Relaxed surfaces of Na3Au5S4 (Ccce)

Miller indices refer to the conventional cell with roughly a = 15.0 Å, b = 21.0 Å, c = 7.0 Å. A slab's termination, or an adsorbate's site, needn't be the most stable one. Unless it was free, the lattice is the bulk crystal's, which may come from another functional.

A (100) slab (40 Au, 24 Na and 32 S atoms), relaxed in r2SCAN:
96
Lattice="7.1738 0 0 0 20.9681 0 0 0 29.5699" pbc="T T F"
Na 4.363 1.157 8.306
Na 6.392 9.328 8.306
Na 2.811 11.641 8.306
Na 0.782 19.812 8.306
Au 1.794 5.244 8.651
Au 5.379 15.728 8.651
S 3.591 3.784 9.05
S 7.167 6.7 9.044
S 3.583 14.268 9.05
S 0.006 17.184 9.044
S 6.919 1.192 9.237
S 3.838 9.293 9.236
S 0.255 11.676 9.237
S 3.336 19.777 9.236
Au 1.704 2.403 9.268
Au 1.876 8.086 9.264
Au 5.469 12.887 9.268
Au 5.298 18.57 9.264
Na 5.455 2.795 11.088
Au 3.487 5.041 11.057
Au 0.095 5.445 11.052
Na 5.293 7.684 11.078
Na 1.719 13.279 11.088
Au 3.687 15.525 11.057
Au 7.079 15.929 11.052
Na 1.881 18.168 11.078
Au 3.546 0.086 11.156
Au 0.038 10.397 11.155
Au 3.627 10.57 11.156
Au 7.136 20.881 11.155
Au 2.122 2.837 12.89
S 0.099 3.987 12.854
S 3.482 6.502 12.856
Au 1.457 7.647 12.889
Au 5.052 13.321 12.89
S 7.075 14.472 12.854
S 3.692 16.986 12.856
Au 5.717 18.131 12.889
S 3.902 1.352 13.06
S 6.849 9.13 13.056
S 3.272 11.836 13.06
S 0.325 19.614 13.056
Na 6.628 1.403 13.854
Na 4.125 9.083 13.86
Na 0.545 11.887 13.854
Na 3.049 19.568 13.86
Au 3.584 5.245 14.786
Au 7.171 5.245 14.784
Au 0.003 15.729 14.784
Au 3.59 15.729 14.786
Na 3.041 1.403 15.715
Na 0.538 9.083 15.71
Na 4.132 11.887 15.715
Na 6.635 19.568 15.71
S 0.315 1.352 16.51
S 3.262 9.13 16.514
S 6.859 11.836 16.51
S 3.912 19.614 16.514
Au 5.709 2.837 16.68
S 3.686 3.987 16.716
S 7.069 6.502 16.714
Au 5.044 7.647 16.681
Au 1.465 13.321 16.68
S 3.488 14.472 16.716
S 0.105 16.986 16.714
Au 2.13 18.131 16.681
Au 7.133 0.086 18.414
Au 3.625 10.397 18.415
Au 0.041 10.57 18.414
Au 3.549 20.881 18.415
Na 1.868 2.795 18.482
Au 7.074 5.041 18.513
Au 3.682 5.445 18.518
Na 1.706 7.684 18.491
Na 5.306 13.279 18.482
Au 0.1 15.525 18.513
Au 3.492 15.929 18.518
Na 5.468 18.168 18.491
S 3.332 1.192 20.333
Au 5.291 2.403 20.302
Au 5.463 8.086 20.306
S 0.251 9.293 20.334
S 3.842 11.676 20.333
Au 1.882 12.887 20.302
Au 1.711 18.57 20.306
S 6.923 19.777 20.334
S 0.004 3.784 20.52
S 3.58 6.7 20.526
S 7.17 14.268 20.52
S 3.593 17.184 20.526
Au 5.381 5.244 20.919
Au 1.792 15.728 20.919
Na 0.776 1.157 21.264
Na 2.805 9.328 21.264
Na 6.397 11.641 21.264
Na 4.369 19.812 21.264

A (100) slab (40 Au, 24 Na and 32 S atoms), relaxed in r2SCAN with the first 36 atoms held:
96
Lattice="7.1738 0 0 0 20.9681 0 0 0 28.6656" pbc="T T F"
Au 5.008 2.716 12.944
S 7.026 3.862 12.947
S 3.735 6.622 12.947
Au 5.753 7.768 12.944
Au 2.166 13.2 12.944
S 0.148 14.346 12.947
S 3.439 17.106 12.947
Au 1.421 18.252 12.944
S 3.203 1.269 12.998
S 0.384 9.215 12.998
S 3.971 11.753 12.998
S 6.79 19.699 12.998
Na 0.54 1.35 13.881
Na 3.047 9.134 13.881
Na 6.633 11.834 13.881
Na 4.127 19.618 13.881
Au 0 5.242 14.785
Au 3.587 5.242 14.785
Au 0 15.726 14.785
Au 3.587 15.726 14.785
Na 4.127 1.35 15.689
Na 6.633 9.134 15.689
Na 3.047 11.834 15.689
Na 0.54 19.618 15.689
S 6.79 1.269 16.572
Au 1.421 2.716 16.626
S 3.439 3.862 16.623
S 0.148 6.622 16.623
Au 2.166 7.768 16.626
S 3.971 9.215 16.572
S 0.384 11.753 16.572
Au 5.753 13.2 16.626
S 3.735 14.346 16.623
S 7.026 17.106 16.623
Au 5.008 18.252 16.626
S 3.203 19.699 16.572
Na 3.146 1.224 8.351
Au 0.532 4.755 8.415
Au 3.055 5.729 8.415
Na 0.44 9.26 8.351
Na 4.027 11.708 8.351
Au 6.642 15.239 8.415
Au 4.119 16.213 8.415
Na 6.733 19.744 8.351
S 0.553 1.212 9.16
Au 5.959 2.681 9.155
Au 4.802 7.803 9.155
S 3.034 9.272 9.16
S 6.621 11.696 9.16
Au 1.215 13.165 9.155
Au 2.372 18.287 9.155
S 4.14 19.756 9.16
S 3.883 3.673 9.343
S 6.878 6.811 9.343
S 3.291 14.157 9.343
S 0.296 17.295 9.343
Au 0.082 0.017 11.113
Na 1.79 2.895 11.148
Na 1.797 7.589 11.148
Au 3.505 10.467 11.113
Au 7.092 10.501 11.113
Na 5.384 13.379 11.148
Na 5.377 18.073 11.148
Au 3.669 20.951 11.113
Au 3.913 5.101 11.211
Au 6.848 5.383 11.211
Au 3.261 15.585 11.211
Au 0.326 15.867 11.211
Au 3.637 0.047 18.428
Au 7.123 10.437 18.428
Au 3.536 10.531 18.428
Au 0.051 20.921 18.428
Na 5.411 2.955 18.508
Au 0.288 5.213 18.486
Au 3.299 5.271 18.486
Na 5.349 7.529 18.508
Na 1.762 13.439 18.508
Au 6.886 15.697 18.486
Au 3.875 15.755 18.486
Na 1.824 18.013 18.508
Au 2.094 2.659 20.237
Au 1.493 7.825 20.237
Au 5.08 13.143 20.237
Au 5.68 18.309 20.237
S 3.954 1.291 20.343
S 6.807 9.193 20.343
S 3.22 11.775 20.343
S 0.367 19.678 20.343
S 0.184 3.913 20.378
S 3.403 6.571 20.378
S 6.99 14.397 20.378
S 3.771 17.055 20.378
Na 6.634 1.271 21.119
Na 4.126 9.214 21.119
Na 0.539 11.755 21.119
Na 3.048 19.698 21.119

A (001) slab (40 Au, 24 Na and 32 S atoms), relaxed in r2SCAN with the first 42 atoms held:
96
Lattice="12.8182 0 0 -4.3318 12.064 0 0 0 29.1676" pbc="T T F"
Na 7.989 9.011 12.25
Na 4.74 9.085 12.25
S 2.131 0.824 12.406
S 2.112 5.208 12.406
Au 8.531 3.016 12.513
S 6.338 2.298 12.643
S 10.723 3.734 12.643
Au 0 0 12.79
Au 6.409 0 12.79
Au -2.166 6.032 12.79
Au 4.243 6.032 12.79
S -2.237 8.33 12.938
S 2.148 9.766 12.938
Au -0.044 9.048 13.067
S 6.374 6.856 13.174
S 6.355 11.24 13.174
Na 3.746 2.979 13.331
Na 0.497 3.053 13.331
Au 0.959 6.085 14.212
Au -1.048 12.011 14.212
Na 10.446 1.669 14.584
Na 6.616 4.363 14.584
Au -3.172 8.991 14.956
Au 3.084 9.105 14.956
Na 6.949 7.532 15.837
Na 5.781 10.564 15.837
S 0.055 2.284 15.993
S 4.188 3.748 15.993
Au -0.044 9.048 16.1
S 0.021 6.742 16.23
S -0.109 11.355 16.23
Au 0 0 16.377
Au 6.409 0 16.377
Au -2.166 6.032 16.377
Au 4.243 6.032 16.377
S 8.596 0.709 16.525
S 8.466 5.323 16.525
Au 8.531 3.016 16.654
S 4.299 8.316 16.761
S 8.431 9.78 16.761
Na 2.705 1.5 16.918
Na 1.538 4.532 16.918
Na 6.319 2.5 7.799
Na 7.083 7.416 8.731
Na 5.845 10.748 8.671
S 0.042 2.301 8.793
S 4.192 3.84 8.84
S 0.175 6.758 8.784
Au -0.077 9.063 8.818
S -0.237 11.369 8.817
Au 2.588 9.339 8.996
Au 4.377 6.109 9.237
Au -2.795 8.382 9.17
Au 0.012 0.053 9.261
Au -1.897 5.918 9.345
Au 1.903 12.023 9.342
S 8.467 0.669 9.392
S 8.657 5.281 9.435
Au 8.642 2.973 9.501
S 4.606 8.39 9.516
Na 1.523 4.542 9.6
S 8.303 9.833 9.599
Na 2.692 1.529 9.657
Au 11.682 3.089 10.608
Au 5.344 3.04 10.683
Na -1.813 10.534 11.04
Na 1.595 7.548 11.099
Au 9.472 0.05 11.404
Au 7.616 5.948 11.422
Au 11.6 3.146 17.746
Au 5.421 2.9 17.764
Na 1.952 7.885 18.127
Na -2.01 10.084 18.069
Au 9.631 0.025 18.484
Au 7.535 6.006 18.56
Na 4.773 9.082 19.511
S 2.205 5.106 19.569
Na 8.003 9 19.567
S 2.097 1.138 19.651
Au 8.453 3.106 19.666
S 10.619 3.9 19.733
S 6.343 2.163 19.775
Au 10.455 6.246 19.823
Au 2.098 11.886 19.825
Au 0.027 0.152 19.931
Au 4.289 6.062 19.907
Au 0.258 6.234 19.998
Au -0.66 11.624 20.171
Au -0.019 9.022 20.35
S 6.441 11.276 20.327
Na 0.343 3.14 20.437
S 6.395 6.849 20.374
S -2.273 8.48 20.383
S 2.205 9.651 20.35
Na 3.897 3.101 20.496
Na 8.793 0.76 21.369

A (021) slab (40 Au, 24 Na and 32 S atoms), relaxed in r2SCAN with the first 42 atoms held:
96
Lattice="14.6891 0 0 -7.2836 12.7561 0 0 0 26.1171" pbc="T T F"
S 7.315 6.419 10.921
S 10.89 0.008 11.179
Au -1.609 7.327 11.217
Na -1.582 4.136 11.262
Au 4.02 4.059 11.325
Au -3.407 10.505 11.35
Na 9.991 2.727 11.421
Au 5.593 1.017 11.578
Au 12.937 1.017 11.578
Au 1.951 7.395 11.578
Au 9.296 7.395 11.578
Na -6.089 12.063 11.736
Au 7.309 4.285 11.807
Au -0.118 10.731 11.832
Au 5.511 7.463 11.94
Na 5.484 10.654 11.895
S 0.295 2.026 11.978
S -3.413 8.371 12.236
S 7.429 2.077 12.48
S 3.623 8.621 12.612
Na 1.253 4.582 12.787
Na 9.089 0.033 13.33
S 11.421 4.094 13.505
S 3.851 4.154 13.637
S 7.409 10.616 13.881
S 0.06 10.69 14.139
Au 9.48 5.159 14.178
Na -2.425 6.718 14.222
Au 0.42 1.891 14.285
Au 5.828 5.144 14.31
Na -2.747 10.122 14.381
Au 3.841 2.034 14.539
Au 11.186 2.034 14.539
Au 0.199 8.412 14.539
Au 7.544 8.412 14.539
Na 3.145 6.702 14.697
Au 7.262 2.177 14.792
Au -5.429 11.68 14.767
S 0.338 6.134 14.938
Na 2.824 10.106 14.855
Au 5.608 11.665 14.9
S 7.678 6.208 15.196
S 8.986 1.064 7.06
S -0.085 2.278 7.744
S -3.959 8.767 7.696
Na 4.966 11.043 7.749
Au 9.605 3.013 8.184
S 3.68 8.684 8.203
Au 0.498 12.255 8.272
Na 1.183 4.621 8.352
Na 1.031 8.077 8.449
Au 12.732 3.367 8.515
Au 10.795 6.67 8.631
Au 14.428 0.206 8.736
Au 3.76 6.421 8.697
Au -2.063 9.557 8.736
Au 8.992 9.792 8.814
Na 6.334 8.12 8.942
Au -2.044 12.486 8.945
Au 10.293 0.401 8.992
S 3.898 4.114 9.018
Na 6.452 2.939 9.116
S 10.872 4.504 9.396
S -0.025 10.372 9.533
S 7.093 10.824 9.645
Na 2.086 1.976 9.66
Na 2.711 10.117 10.37
S 0.281 6.195 10.492
S -3.57 12.738 10.664
S -3.409 12.645 15.453
S 3.688 12.745 15.625
Na -1.517 4.044 15.747
S -3.075 8.199 16.472
Na -0.871 12.221 16.457
S 0.062 1.794 16.584
S 4.252 8.347 16.721
Na 5.084 3.733 17.002
S 7.371 2.098 17.099
Au 0.975 5.811 17.125
Au 2.898 1.089 17.172
Na 9.642 6.2 17.175
Au -4.914 9.337 17.303
Au 9.443 3.122 17.42
Au -1.244 9.304 17.381
Au -6.92 12.376 17.382
Au 6.171 9.355 17.486
Au 2.342 9.399 17.602
Na 12.234 1.573 17.668
Au 1.438 3.182 17.845
Na 1.874 12.748 17.765
S 11.448 4.174 17.914
Au 3.585 6.508 17.934
Na -1.83 6.461 18.368
S 8.024 10.338 18.421
S 0.468 10.485 18.373
S 2.2 5.004 19.057
